Relaxed structures from a DFT study of an O vacancy holding one H in amorphous InGaZnO4

They can include metastable forms and reference structures, such as a clean host or a free molecule. Learned potentials proposed many of the starting structures, and made any amorphous part.

A periodic cell (Ga24HIn24O95Zn24, charge +1), relaxed in r2SCAN:
168
Lattice="12.9591 0 0 0 12.9591 0 0 0 12.9591" pbc="T T T"
Zn 1.21 10.103 0.04
Ga 8.89 12.437 0.032
O 10.36 0.523 0.138
O 7.394 0.583 0.147
O 12.85 8.619 0.072
O 3.27 5.734 0.27
In 5.301 6.084 0.356
In 10.237 2.622 0.545
Zn 8.854 8.306 0.83
In 11.982 6.775 0.982
O 0.385 0.966 1.066
O 12.851 11.126 1.085
Zn 11.808 12.686 1.056
O 7.71 6.793 1.223
O 2.734 9.709 1.177
O 9.65 4.474 1.278
O 6.557 2.655 1.518
In 2.44 4.272 1.534
Zn 11.868 9.616 1.647
In 4.335 11.028 1.574
O 8.937 11.393 1.587
O 3.381 12.864 1.572
O 10.511 8.261 1.686
O 6.069 9.596 1.744
Ga 6.928 0.933 1.946
Zn 1.501 12.465 1.898
O 3.904 2.912 1.991
O 5.561 5.37 2.269
O 0.759 6.985 2.27
O 0.568 3.92 2.388
Ga 7.348 10.831 2.354
O 6.145 12.279 2.405
O 10.893 2.399 2.569
In 2.211 8.35 2.623
Ga 5.489 3.55 2.72
Ga 3.569 1.299 2.771
O 8.4 1.013 3.048
In 12.863 1.981 3.042
O 11.469 5.894 2.984
Ga 7.603 6.243 2.996
O 4.09 7.734 3.093
Zn 9.831 12.637 3.143
O 11.729 12.618 3.126
In 10.135 4.228 3.323
Ga 0.387 5.512 3.296
O 1.405 11.276 3.417
O 1.875 1.26 3.475
O 2.794 5.216 3.521
O 8.088 4.568 3.676
Zn 10.578 7.69 3.658
Ga 4.52 6.04 3.825
O 11.929 9.466 3.766
O 4.265 10.721 3.798
O 5.048 1.386 3.948
In 5.538 9.011 3.9
Ga 12.599 11.219 3.938
O 7.416 10.04 3.984
O 6.291 6.978 4.136
O 8.771 7.245 4.152
Zn 5.143 12.417 4.431
O 5.298 4.134 4.504
O 1.868 8.877 4.651
Ga 2.598 10.822 4.782
In 8.021 1.129 5.041
O 9.433 12.147 5.002
O 12.912 1.7 5.146
O 0.536 5.419 5.11
Zn 7.137 4.448 5.329
O 3.127 12.663 5.335
Ga 1.758 1.168 5.395
O 10.837 3.987 5.368
O 11.323 7.178 5.547
In 2.445 4.732 5.609
Ga 7.482 7.626 5.554
Zn 8.083 10.762 5.593
O 3.986 6.308 5.716
In 12.854 8.849 5.731
O 0.15 11.007 5.75
O 6.686 12.554 5.68
In 4.884 2.508 5.947
O 2.777 2.684 5.904
Ga 11.845 5.396 5.915
O 7.047 2.643 6.123
O 6.009 8.785 6.088
Zn 11.449 2.228 6.271
In 2.996 8.132 6.363
O 9.521 1.489 6.525
O 8.689 8.787 6.471
O 3.144 10.239 6.517
O 7.052 6.009 6.565
Ga 9.886 12.584 6.743
Ga 10.253 7.858 6.9
O 1.392 0.332 7.205
O 1.109 7.949 7.186
Ga 5.27 6.03 7.295
O 11.353 9.272 7.294
Ga 0.065 11.966 7.279
In 3.425 12.176 7.389
O 4.863 0.983 7.505
O 4.791 4.217 7.509
O 8.588 11.467 7.486
Ga 6.449 12.722 7.533
O 11.495 12.917 7.468
O 2.068 5.13 7.698
O 12.129 5.476 7.713
Zn 8.176 2.348 7.843
O 4.3 7.523 7.98
O 5.34 11.376 7.994
In 5.539 9.363 8.084
O 12.388 2.449 8.165
O 9.607 6.827 8.248
Zn 8.862 9.701 8.239
Zn 8.035 5.743 8.358
Zn 1.264 1.75 8.581
O 7.413 0.74 8.704
Ga 3.315 4.21 8.651
In 0.782 6.553 8.665
Ga 12.095 4.078 8.881
O 0.126 11.077 8.93
O 8.085 3.926 8.954
Zn 11.895 9.545 9.135
O 2.876 2.532 9.241
O 6.206 6.19 9.157
Zn 11.477 0.846 9.322
O 2.779 12.355 9.349
O 7.288 9.257 9.487
In 4.723 1.518 9.584
O 9.828 1.8 9.589
Zn 8.902 0.022 9.709
O 4.322 9.392 9.835
H 10.435 12.309 9.801
O 12.295 7.731 9.881
O 9.965 9.353 9.938
O 10.74 4.596 10.075
O 0.399 4.673 10.134
In 4.006 7.365 10.129
Ga 1.138 12.034 10.137
Ga 9.289 3.392 10.245
O 3.858 5.161 10.186
In 10.325 7.052 10.226
Zn 5.983 4.595 10.293
O 0.328 0.77 10.379
O 1.964 7.08 10.439
Zn 6.95 7.51 10.495
O 5.836 2.753 10.741
O 5.095 12.82 10.653
In 3.878 11.15 10.775
O 8.477 6.496 10.921
Ga 8.469 9.966 10.854
O 8.291 11.767 11.324
In 2.167 5.085 11.514
Zn 0.474 7.666 11.526
O 1.864 11.114 11.53
Ga 12.009 4.817 11.612
O 5.406 7.59 11.82
O 8.754 3.245 11.996
Zn 6.299 12.446 11.98
In 0.612 1.924 12.195
O 11.846 3.085 12.23
O 6.549 4.856 12.249
O 10.764 6.171 12.253
O 7.945 9.156 12.386
Zn 6.74 2.838 12.464
O 0.363 5.808 12.529
O 5.13 10.924 12.523
O 2.059 3.282 12.551
In 8.6 5.391 12.718
Zn 5.995 9.197 12.766

A periodic cell (Ga24HIn24O95Zn24, charge +1), relaxed in HSE06:
168
Lattice="12.9591 0 0 0 12.9591 0 0 0 12.9591" pbc="T T T"
Zn 1.227 10.103 0.042
Ga 8.875 12.443 0.038
O 7.376 0.58 0.149
O 12.87 8.618 0.062
O 10.343 0.523 0.167
O 3.271 5.716 0.249
In 5.289 6.067 0.336
In 10.252 2.622 0.537
Zn 8.872 8.299 0.811
In 12.003 6.79 0.97
O 0.383 0.98 1.075
O 12.87 11.139 1.075
Zn 11.811 12.697 1.078
O 7.743 6.784 1.229
O 2.724 9.713 1.217
O 9.639 4.447 1.273
O 6.537 2.655 1.519
In 2.448 4.278 1.524
Zn 11.897 9.619 1.641
In 4.323 11.027 1.579
O 8.903 11.401 1.59
O 3.369 12.852 1.588
O 10.535 8.267 1.663
O 6.046 9.612 1.75
Ga 6.928 0.943 1.948
Zn 1.487 12.458 1.915
O 3.889 2.908 1.981
O 5.53 5.382 2.249
O 0.771 6.992 2.269
O 0.593 3.931 2.385
Ga 7.319 10.846 2.359
O 6.132 12.297 2.404
O 10.925 2.419 2.554
In 2.215 8.349 2.65
Ga 5.466 3.567 2.698
Ga 3.559 1.3 2.768
In 12.882 2.01 3.042
O 11.479 5.897 2.959
Ga 7.641 6.279 3.005
O 8.386 1.02 3.062
O 4.084 7.752 3.138
Zn 9.803 12.614 3.146
O 11.698 12.577 3.124
In 10.155 4.232 3.306
Ga 0.39 5.52 3.284
O 1.873 1.267 3.477
O 2.81 5.217 3.518
O 1.388 11.295 3.456
O 8.131 4.616 3.684
Zn 10.596 7.707 3.65
Ga 4.526 6.049 3.821
O 11.94 9.451 3.771
O 4.265 10.724 3.803
In 5.538 9.019 3.912
O 5.017 1.389 3.957
O 7.393 10.062 3.989
Ga 12.584 11.21 3.959
O 6.302 6.986 4.123
O 8.777 7.3 4.146
Zn 5.138 12.425 4.429
O 5.303 4.135 4.484
O 1.86 8.882 4.663
Ga 2.604 10.822 4.783
In 8.021 1.116 5.049
O 9.418 12.161 5.013
O 12.918 1.698 5.133
O 0.545 5.41 5.093
O 10.861 3.99 5.347
Zn 7.133 4.446 5.302
Ga 1.761 1.174 5.394
O 3.119 12.662 5.351
In 2.452 4.743 5.598
O 11.331 7.168 5.552
Ga 7.485 7.631 5.555
Zn 8.083 10.762 5.6
O 3.984 6.32 5.718
In 12.851 8.848 5.747
O 6.676 12.57 5.687
O 0.096 10.996 5.772
In 4.879 2.51 5.934
O 2.781 2.698 5.889
Ga 11.864 5.392 5.907
O 7.034 2.638 6.098
O 6.02 8.791 6.093
Zn 11.455 2.229 6.266
In 2.995 8.136 6.368
O 9.513 1.489 6.525
O 8.699 8.756 6.491
O 3.132 10.236 6.517
O 7.049 6.01 6.553
Ga 9.875 12.588 6.755
Ga 10.259 7.829 6.91
O 1.385 0.332 7.204
O 1.117 7.939 7.181
Ga 5.272 6.035 7.287
O 11.356 9.236 7.309
Ga 0.055 11.974 7.285
In 3.417 12.168 7.387
O 4.851 0.995 7.516
O 4.786 4.228 7.496
O 8.603 11.44 7.472
Ga 6.418 12.739 7.529
O 11.489 12.928 7.464
O 2.07 5.137 7.685
O 12.145 5.468 7.705
Zn 8.148 2.345 7.821
O 4.317 7.532 7.979
O 5.33 11.373 7.973
In 5.552 9.369 8.087
O 12.388 2.457 8.174
Zn 8.874 9.688 8.245
Zn 8.037 5.721 8.339
O 9.615 6.808 8.265
Zn 1.262 1.746 8.584
Ga 3.313 4.218 8.634
O 7.429 0.725 8.677
In 0.784 6.553 8.656
O 8.147 3.906 8.929
Ga 12.106 4.085 8.884
O 0.111 11.09 8.937
Zn 11.884 9.546 9.144
O 2.877 2.542 9.23
O 6.225 6.176 9.153
Zn 11.488 0.835 9.33
O 2.775 12.336 9.338
O 7.289 9.255 9.489
In 4.698 1.52 9.593
Zn 8.899 0.009 9.718
O 9.852 1.755 9.684
O 4.339 9.394 9.834
H 10.419 12.24 9.755
O 12.288 7.718 9.876
O 9.958 9.342 9.955
O 10.755 4.58 10.083
O 0.405 4.682 10.133
In 3.996 7.378 10.12
Ga 1.142 12.026 10.139
Ga 9.31 3.372 10.245
O 3.848 5.173 10.171
In 10.325 7.044 10.234
Zn 5.946 4.602 10.306
O 0.344 0.762 10.403
O 1.968 7.08 10.42
Zn 6.952 7.495 10.494
O 5.824 2.752 10.727
O 5.073 12.825 10.652
In 3.877 11.146 10.764
Ga 8.464 9.962 10.86
O 8.494 6.525 10.97
O 8.284 11.761 11.338
In 2.165 5.083 11.503
Zn 0.465 7.649 11.511
O 1.878 11.09 11.51
Ga 12.019 4.815 11.615
O 5.394 7.581 11.819
O 8.759 3.254 11.993
Zn 6.282 12.438 11.978
In 0.615 1.925 12.21
O 11.862 3.088 12.24
O 6.55 4.857 12.249
O 10.786 6.165 12.255
O 7.938 9.169 12.394
Zn 6.749 2.837 12.451
O 2.051 3.286 12.538
O 0.374 5.808 12.524
O 5.107 10.922 12.523
In 8.603 5.379 12.726
Zn 5.988 9.2 12.768
